Relaxed surfaces of P2O5 (Pmn21)

Miller indices refer to the conventional cell with roughly a = 4.9 Å, b = 5.5 Å, c = 7.1 Å. A slab's termination, or an adsorbate's site, needn't be the most stable one. Unless it was free, the lattice is the bulk crystal's, which may come from another functional.

A (010) slab (20 O and 8 P atoms), relaxed in r2SCAN+rVV10:
28
Lattice="4.8977 0 0 0 7.1948 0 0 0 24.4886" pbc="T T F"
O 2.449 6.722 6.794
P 2.449 6.097 8.087
O 1.227 5.126 8.378
O 3.67 5.126 8.378
O 2.449 2.306 8.51
P 0 5.004 9.367
O 2.449 7.042 9.369
P 2.449 1.404 9.639
O 0 3.438 9.61
O 0 5.876 10.52
O 1.217 1.524 10.621
O 3.681 1.524 10.621
P 0 2.492 10.891
O 0 3.135 12.179
O 2.449 6.733 12.309
P 2.449 6.09 13.598
O 1.232 5.121 13.867
O 3.665 5.121 13.867
O 2.449 2.278 13.969
P 0 5.001 14.85
O 2.449 7.035 14.878
P 2.449 1.407 15.121
O 0 3.445 15.12
O 0 5.904 15.979
O 1.222 1.528 16.111
O 3.676 1.528 16.111
P 0 2.5 16.401
O 0 3.125 17.695
